Relaxed point defects in InTaF6 (Fm-3m)

Each is one defect in a periodic cell, named by the atoms that it adds and removes. Nearby atoms may have rearranged, and its site needn't be the most stable one. Unless it was free, the lattice is the bulk crystal's, which may come from another functional.

One F vacancy (F35In6Ta6, charge +1), loosely relaxed in r2SCAN:
47
Lattice="9.3695 -4.6847 4.6847 9.3695 4.6847 -4.6847 4.6847 9.3695 4.6847" pbc="T T T"
F 9.246 4.65 -1.939
F 16.762 4.641 -0.058
F 11.235 4.67 -0.073
In 9.815 0.04 -0.04
Ta 14.397 0.01 0.006
F 16.327 0.025 0.03
F 4.284 1.793 -0.003
F 14.364 1.921 0
F 9.333 2.756 -0.026
F 7.41 4.673 0.039
Ta 9.321 4.672 -0.021
F 9.335 6.585 -0.041
F 14.071 7.481 0.042
F 12.109 9.338 0.027
Ta 14.021 9.392 0.014
F 13.949 11.31 0.006
In 14 4.697 0.143
F 4.307 0.007 1.8
F 14.361 0.022 1.918
F 18.671 4.641 1.859
F 9.37 4.664 1.891
F 14.037 9.422 1.931
F 9.296 -0.083 2.71
F 4.653 4.701 2.787
F 14.024 4.711 2.816
F 19.079 9.373 2.781
F 8.937 9.351 2.892
In 18.707 4.676 4.527
Ta 9.304 -0.063 4.622
F 11.215 -0.064 4.626
F 9.316 1.858 4.611
F 9.288 -1.974 4.654
In 14.016 0.155 4.703
In 9.326 4.538 4.671
F 12.099 4.742 4.707
Ta 14.01 4.744 4.737
F 15.922 4.738 4.736
F 6.566 4.76 4.691
F 14.007 6.654 4.712
F 19.077 7.469 4.692
F 8.987 7.564 4.698
In 4.874 9.329 4.723
Ta 9.496 9.365 4.679
F 11.331 9.377 4.655
F 17.161 9.368 4.676
F 14.01 2.822 4.761
F 13.984 4.764 6.649

One interstitial In atom (F36In7Ta6, charge +1), relaxed in r2SCAN:
49
Lattice="9.3695 -4.6847 4.6847 9.3695 4.6847 -4.6847 4.6847 9.3695 4.6847" pbc="T T T"
F 9.549 4.52 -2.104
F 11.891 0.19 -0.177
F 13.77 2.052 -0.179
F 9.567 2.646 -0.23
F 7.596 4.524 -0.209
F 11.421 4.528 -0.233
Ta 9.491 4.58 -0.174
F 9.508 6.48 -0.204
Ta 13.826 0.117 -0.117
Ta 4.472 -0.109 0.114
F 4.458 1.785 0.144
F 16.941 4.706 0.113
In 14.189 4.808 0.081
Ta 14.173 9.539 0.089
F 12.278 9.56 0.131
F 14.221 11.469 0.126
F 2.542 -0.162 0.163
F 6.37 -0.173 0.172
F 14.226 7.642 0.155
F 9.527 4.541 1.725
F 13.8 0.155 1.78
F 4.408 -0.166 2.047
F 18.853 4.701 2.021
F 14.243 9.624 2.024
In 16.383 11.675 2.337
F 18.429 9.562 2.632
F 14.155 4.576 2.749
F 9.474 0.021 2.872
F 4.837 4.863 2.875
F 9.141 9.205 2.905
In 9.508 4.601 4.549
F 18.472 7.59 4.524
F 20.402 9.528 4.505
F 16.074 4.582 4.65
In 14.057 0.004 4.672
F 14.154 2.665 4.665
F 12.243 4.576 4.664
Ta 14.154 4.585 4.663
In 18.733 4.678 4.671
F 14.151 6.497 4.663
F 9.492 -1.89 4.786
Ta 9.481 0.019 4.784
F 11.402 0.026 4.786
F 9.491 1.933 4.793
F 6.735 4.934 4.841
In 13.881 9.241 4.811
F 9.086 7.326 4.883
F 14.17 4.583 6.573
In 13.88 4.8 9.251

In in place of one Ta atom (F36In7Ta5, charge -2), relaxed in r2SCAN:
48
Lattice="9.3695 -4.6847 4.6847 9.3695 4.6847 -4.6847 4.6847 9.3695 4.6847" pbc="T T T"
F 9.364 4.677 -1.909
Ta 14.057 0.012 0.011
F 4.679 1.909 0.002
F 14.061 1.909 -0.009
F 9.376 2.776 -0.005
F 7.459 4.687 0.009
Ta 9.37 4.687 0.001
F 11.28 4.696 0.002
F 16.826 4.696 0.008
In 14.07 5.018 0.021
F 9.376 6.597 -0.006
F 14.053 7.272 0.023
In 9.698 9.397 -0.03
F 11.953 9.358 -0.007
In 14.047 9.366 0
F 14.043 11.46 -0.024
In 14.039 13.716 -0.023
In 4.668 4.702 0.336
F 4.693 0.009 1.907
F 14.054 -0.002 1.909
F 9.362 4.687 1.911
F 18.751 4.692 1.91
F 14.045 9.381 2.095
F 4.673 4.662 2.591
F 9.374 0.001 2.777
F 14.05 4.687 2.769
F 9.379 9.368 2.771
F 18.73 9.362 2.775
In 14.071 9.352 4.349
F 9.367 -1.91 4.696
Ta 9.37 -0.012 4.675
F 11.284 0.009 4.7
F 9.359 1.909 4.688
F 14.05 2.77 4.697
F 6.771 4.691 4.691
In 9.029 4.657 4.713
F 12.148 4.685 4.683
Ta 14.051 4.685 4.684
F 15.953 4.684 4.686
F 14.052 6.6 4.672
F 9.364 7.458 4.689
F 18.753 7.461 4.683
F 7.461 9.359 4.681
Ta 9.371 9.368 4.681
F 11.281 9.368 4.672
F 16.828 9.361 4.67
F 20.656 9.356 4.677
F 14.051 4.683 6.6

In in place of one Ta atom (F36In7Ta5, charge -1, atomic moments summing to 0.8 μB), relaxed in r2SCAN:
48
Lattice="9.3695 -4.6847 4.6847 9.3695 4.6847 -4.6847 4.6847 9.3695 4.6847" pbc="T T T"
F 9.35 4.642 -1.936
F 14.081 1.85 -0.062
Ta 4.688 0.019 0.013
F 6.602 0.011 -0.012
F 4.667 1.935 0.029
F 9.394 2.752 -0.036
F 7.458 4.674 0.006
Ta 9.372 4.667 -0.021
F 11.286 4.693 -0.013
In 14.086 5.042 0.045
F 9.386 6.579 -0.041
F 14.043 7.263 0.033
In 9.709 9.387 -0.019
F 11.95 9.372 -0.007
In 14.039 9.37 0.007
F 14.028 11.477 -0.025
In 14.015 13.701 -0.049
F 16.821 4.767 0.075
In 4.649 4.722 0.361
F 14.046 -0.057 1.851
F 4.707 0.044 1.928
F 9.358 4.658 1.889
F 18.766 4.744 1.974
F 14.045 9.382 2.112
F 4.661 4.671 2.584
F 18.718 9.303 2.714
F 9.387 0.052 2.835
F 14.063 4.696 2.76
F 9.388 9.4 2.786
In 14.087 9.331 4.338
F 18.767 7.396 4.629
F 16.825 9.297 4.601
Ta 18.744 9.323 4.64
F 20.665 9.279 4.609
F 9.354 -1.855 4.748
Ta 9.371 0.041 4.731
F 9.347 1.967 4.744
F 14.051 2.765 4.698
F 6.758 4.677 4.703
In 9.006 4.666 4.701
F 12.153 4.686 4.674
Ta 14.054 4.685 4.681
F 15.957 4.684 4.688
F 14.059 6.605 4.666
F 9.36 7.478 4.717
F 7.459 9.362 4.686
F 11.291 0.069 4.772
F 14.048 4.674 6.603

One In vacancy (F78In12Ta13, charge -1), relaxed in r2SCAN:
103
Lattice="14.0542 0 -4.6847 4.6847 -14.0542 0 0 4.6847 -14.0542" pbc="T T T"
F 14.056 -0.236 -16.879
F 13.808 -9.443 -16.832
F 14.038 -4.675 -15.985
F 9.377 -0.034 -15.946
In 14.071 -9.371 -14.132
F 7.65 -9.305 -14.056
F 9.576 -7.401 -14.066
F 14.028 -6.582 -14.055
In 9.34 -4.726 -14.092
F 12.131 -4.655 -14.071
Ta 14.042 -4.667 -14.069
F 15.959 -4.687 -14.088
F 14.061 -2.755 -14.073
F 1.907 -0.245 -14.124
In 4.611 0.007 -14.05
In 14.052 0.064 -14.056
Ta 9.522 -9.324 -14.049
F 11.463 -9.316 -14.033
F 4.708 -6.396 -13.993
Ta 4.725 -4.524 -14.003
F 6.645 -4.493 -14.011
F 4.747 -2.581 -13.994
F 9.398 -1.94 -14.024
F 7.456 -0.06 -14.032
Ta 9.365 -0.027 -14.029
F 11.281 -0.005 -14.029
F 9.345 1.887 -14.047
F 4.883 2.824 -14.037
F 16.879 -9.356 -13.829
F 14.113 2.783 -13.831
F 14.054 -4.659 -12.158
F 9.561 -9.305 -12.129
F 4.74 -4.468 -12.081
F 9.373 -0.011 -12.117
F 13.963 0.025 -11.431
F 13.977 -9.389 -11.323
F 9.389 -4.723 -11.29
F 4.647 -0.065 -11.27
F 4.739 -9.351 -11.075
F 13.963 -1.951 -9.637
F 12.054 -0.014 -9.52
Ta 13.981 -0.036 -9.492
F 14.029 -11.278 -9.378
In 9.324 -9.407 -9.427
F 12.105 -9.376 -9.378
Ta 14.018 -9.362 -9.411
F 15.932 -9.364 -9.444
F 14.016 -7.449 -9.435
F 9.375 -6.615 -9.357
In 4.667 -4.74 -9.405
F 7.469 -4.693 -9.38
Ta 9.382 -4.701 -9.376
F 11.297 -4.712 -9.368
F 9.394 -2.788 -9.401
Ta 4.687 -0.045 -9.356
F 6.597 -0.03 -9.398
F 4.666 1.871 -9.378
In 14.076 -4.65 -9.338
F 4.692 -1.957 -9.339
F 2.772 -0.055 -9.321
In 9.403 0.009 -9.32
Ta 4.732 -9.353 -9.202
F 6.655 -9.346 -9.159
F 4.731 -7.433 -9.149
F 13.97 -0.154 -7.624
F 14.045 -9.333 -7.497
F 9.378 -4.679 -7.462
F 4.725 -0.025 -7.444
F 4.753 -9.35 -7.261
F 14.026 -4.909 -6.655
F 9.396 -9.381 -6.634
F 4.687 -4.695 -6.603
F 9.189 -0.084 -6.615
F 4.61 -12.171 -4.776
F 1.834 -0.03 -4.844
F 13.817 -12.217 -4.701
F 9.413 -11.278 -4.706
In 4.688 -9.437 -4.658
F 7.484 -9.375 -4.719
Ta 9.399 -9.365 -4.722
In 14.132 -9.403 -4.703
F 11.311 -9.344 -4.716
F 9.384 -7.451 -4.73
F 14.026 -6.804 -4.748
F 4.682 -6.627 -4.716
F 12.122 -4.9 -4.724
Ta 14.042 -4.862 -4.731
F 2.782 -4.694 -4.679
Ta 4.7 -4.715 -4.691
F 6.61 -4.725 -4.689
In 9.43 -4.662 -4.66
F 14.055 -2.99 -4.738
F 4.713 -2.799 -4.674
F 9.179 -1.994 -4.687
F 7.266 -0.104 -4.725
Ta 9.207 -0.07 -4.695
F 11.079 -0.06 -4.664
F 16.862 -9.137 -4.615
In 4.659 -0.02 -4.617
F 9.393 -9.358 -2.805
F 4.695 -4.738 -2.777
F 4.714 -9.154 -1.857
F 4.902 0.039 -1.914
